Relaxed structures: AgZn2GaS4

The outermost plane of S on both faces of a (100) film of AgZn2GaS4 was replaced by O, Se or Te. The film has 32 atoms in its cell. They relaxed, at the in-plane lattice that an earlier step gave it.

A (100) film of AgZn2GaS4, about 11 Å thick ({110} on the underlying tetragonal axes), relaxed in PBEsol:
32
Lattice="5.4944 0 0 0 10.6304 0 0 0 23.8189" pbc="T T F"
S 1.429 1.367 6.323
S 4.065 9.263 6.323
Ga 2.747 0 7.437
Zn 0.237 1.998 8.009
Zn 5.257 8.632 8.009
Ag 2.747 5.315 8.535
S 3.877 1.349 9.055
S 1.618 9.281 9.055
S 1.123 3.832 9.251
S 4.371 6.799 9.251
Ag 0 0 10.334
Zn 2.731 2.682 10.549
Zn 2.763 7.949 10.549
Ga 0 5.315 10.608
S 4.147 3.971 11.869
S 1.348 6.66 11.869
S 1.4 1.345 11.95
S 4.095 9.286 11.95
Ga 2.747 0 13.211
Zn 5.479 2.634 13.27
Zn 0.016 7.997 13.27
Ag 2.747 5.315 13.485
S 3.87 1.483 14.568
S 1.624 9.147 14.568
S 1.129 3.966 14.764
S 4.365 6.665 14.764
Ag 0 0 15.283
Zn 2.984 3.317 15.81
Zn 2.51 7.313 15.81
Ga 0 5.315 16.382
S 4.177 3.948 17.496
S 1.318 6.682 17.496

A (100) film of AgZn2GaS4, about 11 Å thick ({110} on the underlying tetragonal axes), relaxed in r2SCAN:
32
Lattice="5.4944 0 0 0 10.6304 0 0 0 23.8189" pbc="T T F"
S 1.441 1.383 6.266
S 4.053 9.247 6.266
Ga 2.747 0 7.374
Zn 0.239 2.04 7.945
Zn 5.255 8.591 7.945
Ag 2.747 5.315 8.327
S 3.881 1.357 8.99
S 1.614 9.274 8.99
S 1.139 3.845 9.221
S 4.355 6.785 9.221
Ag 0 0 10.336
Zn 2.739 2.661 10.524
Zn 2.755 7.969 10.524
Ga 0 5.315 10.569
S 4.169 3.964 11.835
S 1.326 6.667 11.835
S 1.421 1.351 11.984
S 4.073 9.279 11.984
Ga 2.747 0 13.25
Zn 5.487 2.654 13.295
Zn 0.008 7.976 13.295
Ag 2.747 5.315 13.483
S 3.887 1.47 14.598
S 1.608 9.16 14.598
S 1.133 3.959 14.829
S 4.361 6.672 14.829
Ag 0 0 15.492
Zn 2.986 3.276 15.874
Zn 2.508 7.355 15.874
Ga 0 5.315 16.445
S 4.188 3.932 17.553
S 1.306 6.698 17.553

A (100) film of AgZn2GaS4, about 11 Å thick ({110} on the underlying tetragonal axes), with O for the outermost S, relaxed in PBEsol:
32
Lattice="5.4944 0 0 0 10.6304 0 0 0 24.1737" pbc="T T F"
O 1.514 1.091 7.06
O 3.98 9.54 7.06
Ga 2.747 0 7.741
Zn 0.364 1.808 8.238
Zn 5.131 8.823 8.238
Ag 2.747 5.315 8.762
S 3.927 1.415 9.248
S 1.568 9.215 9.248
S 1.131 3.799 9.4
S 4.363 6.831 9.4
Ag 0 0 10.56
Zn 2.759 2.722 10.744
Ga 0 5.315 10.731
Zn 2.735 7.909 10.744
S 1.44 1.332 12.122
S 4.187 3.983 12.052
S 1.307 6.647 12.052
S 4.054 9.298 12.122
Ga 2.747 0 13.442
Zn 0.012 2.593 13.43
Zn 5.483 8.037 13.43
Ag 2.747 5.315 13.614
S 3.878 1.516 14.773
S 1.616 9.114 14.773
S 1.179 3.9 14.925
S 4.315 6.73 14.925
Ag 0 0 15.412
Zn 3.111 3.507 15.936
Zn 2.384 7.123 15.936
Ga 0 5.315 16.433
O 4.261 4.224 17.113
O 1.233 6.406 17.113

A (100) film of AgZn2GaS4, about 11 Å thick ({110} on the underlying tetragonal axes), with O for the outermost S, relaxed in r2SCAN:
32
Lattice="5.4944 0 0 0 10.6304 0 0 0 24.1737" pbc="T T F"
O 1.507 1.081 7.017
O 3.988 9.549 7.017
Ga 2.747 0 7.682
Zn 0.357 1.839 8.171
Zn 5.137 8.792 8.171
Ag 2.747 5.315 8.592
S 3.919 1.426 9.188
S 1.575 9.205 9.188
S 1.137 3.808 9.369
S 4.357 6.823 9.369
Ag 0 0 10.543
Zn 2.759 2.702 10.722
Ga 0 5.315 10.696
Zn 2.736 7.929 10.722
S 4.199 3.981 12.019
S 1.295 6.65 12.019
S 1.452 1.334 12.155
S 4.042 9.296 12.155
Ga 2.747 0 13.478
Zn 0.011 2.613 13.451
Zn 5.483 8.017 13.451
Ag 2.747 5.315 13.63
S 3.884 1.507 14.804
S 1.61 9.123 14.804
S 1.172 3.889 14.986
S 4.323 6.741 14.986
Ag 0 0 15.581
Zn 3.104 3.477 16.003
Zn 2.39 7.154 16.003
Ga 0 5.315 16.491
O 4.254 4.234 17.157
O 1.24 6.396 17.157

A (100) film of AgZn2GaS4, about 11 Å thick ({110} on the underlying tetragonal axes), with Se for the outermost S, relaxed in PBEsol:
32
Lattice="5.4944 0 0 0 10.6304 0 0 0 24.1737" pbc="T T F"
Se 1.423 1.465 6.343
Se 4.071 9.165 6.343
Ga 2.747 0 7.587
Zn 0.188 2.068 8.159
Zn 5.307 8.562 8.159
Ag 2.747 5.315 8.699
S 3.869 1.335 9.225
S 1.626 9.295 9.225
S 1.12 3.841 9.436
S 4.374 6.79 9.436
Ag 0 0 10.506
Zn 2.724 2.672 10.72
Zn 2.77 7.959 10.72
Ga 0 5.315 10.801
S 4.138 3.966 12.045
S 1.357 6.665 12.045
S 1.391 1.35 12.129
S 4.104 9.281 12.129
Ga 2.747 0 13.373
Zn 5.471 2.644 13.454
Zn 0.023 7.987 13.454
Ag 2.747 5.315 13.668
S 3.868 1.474 14.738
S 1.627 9.156 14.738
S 1.121 3.98 14.949
S 4.373 6.651 14.949
Ag 0 0 15.475
Zn 2.935 3.247 16.015
Zn 2.56 7.383 16.015
Ga 0 5.315 16.587
Se 4.17 3.85 17.83
Se 1.324 6.78 17.83

A (100) film of AgZn2GaS4, about 11 Å thick ({110} on the underlying tetragonal axes), with Se for the outermost S, relaxed in r2SCAN:
32
Lattice="5.4944 0 0 0 10.6304 0 0 0 24.1737" pbc="T T F"
Se 1.439 1.49 6.289
Se 4.055 9.141 6.289
Ga 2.747 0 7.524
Zn 0.195 2.113 8.102
Zn 5.3 8.518 8.102
Ag 2.747 5.315 8.464
S 3.875 1.343 9.16
S 1.619 9.287 9.16
S 1.143 3.859 9.406
S 4.351 6.771 9.406
Ag 0 0 10.511
Zn 2.735 2.652 10.694
Zn 2.759 7.978 10.694
Ga 0 5.315 10.762
S 4.163 3.958 12.012
S 1.332 6.673 12.012
S 1.415 1.357 12.162
S 4.079 9.273 12.162
Ga 2.747 0 13.412
Zn 5.482 2.663 13.479
Zn 0.012 7.967 13.479
Ag 2.747 5.315 13.663
S 3.891 1.456 14.767
S 1.604 9.175 14.767
S 1.128 3.972 15.014
S 4.366 6.658 15.014
Ag 0 0 15.71
Zn 2.942 3.203 16.072
Zn 2.552 7.428 16.072
Ga 0 5.315 16.649
Se 4.186 3.826 17.884
Se 1.308 6.805 17.884

A (100) film of AgZn2GaS4, about 11 Å thick ({110} on the underlying tetragonal axes), with Te for the outermost S, relaxed in PBEsol:
32
Lattice="5.4944 0 0 0 10.6304 0 0 0 24.1737" pbc="T T F"
Te 1.427 1.649 6.127
Te 4.067 8.982 6.127
Ga 2.747 0 7.553
Zn 0.098 2.2 8.125
Zn 5.397 8.43 8.125
Ag 2.747 5.315 8.615
S 3.864 1.314 9.218
S 1.63 9.317 9.218
S 1.127 3.866 9.445
S 4.367 6.764 9.445
Ag 0 0 10.515
Zn 2.715 2.658 10.707
Zn 2.78 7.973 10.707
Ga 0 5.315 10.825
S 4.128 3.954 12.041
S 1.366 6.676 12.041
S 1.381 1.361 12.133
S 4.113 9.269 12.133
Ga 2.747 0 13.349
Zn 5.462 2.657 13.466
Zn 0.033 7.973 13.466
Ag 2.747 5.315 13.659
S 3.874 1.449 14.729
S 1.62 9.181 14.729
S 1.117 4.002 14.956
S 4.377 6.629 14.956
Ag 0 0 15.559
Zn 2.845 3.115 16.049
Zn 2.649 7.515 16.049
Ga 0 5.315 16.621
Te 4.174 3.666 18.047
Te 1.32 6.964 18.047

A (100) film of AgZn2GaS4, about 11 Å thick ({110} on the underlying tetragonal axes), with Te for the outermost S, relaxed in r2SCAN:
32
Lattice="5.4944 0 0 0 10.6304 0 0 0 24.1737" pbc="T T F"
Te 1.454 1.701 6.081
Te 4.04 8.929 6.081
Ga 2.747 0 7.494
Zn 0.123 2.258 8.096
Zn 5.371 8.373 8.096
Ag 2.747 5.315 8.259
S 3.878 1.323 9.153
S 1.616 9.307 9.153
S 1.177 3.91 9.414
S 4.317 6.721 9.414
Ag 0 0 10.531
Zn 2.734 2.647 10.68
Zn 2.761 7.983 10.68
Ga 0 5.315 10.783
S 4.165 3.941 12.013
S 1.33 6.689 12.013
S 1.418 1.374 12.161
S 4.077 9.256 12.161
Ga 2.747 0 13.391
Zn 5.481 2.668 13.493
Zn 0.014 7.962 13.493
Ag 2.747 5.315 13.643
S 3.925 1.406 14.759
S 1.57 9.225 14.759
S 1.131 3.992 15.021
S 4.363 6.639 15.021
Ag 0 0 15.915
Zn 2.87 3.057 16.078
Zn 2.624 7.573 16.078
Ga 0 5.315 16.679
Te 4.201 3.614 18.093
Te 1.293 7.016 18.093
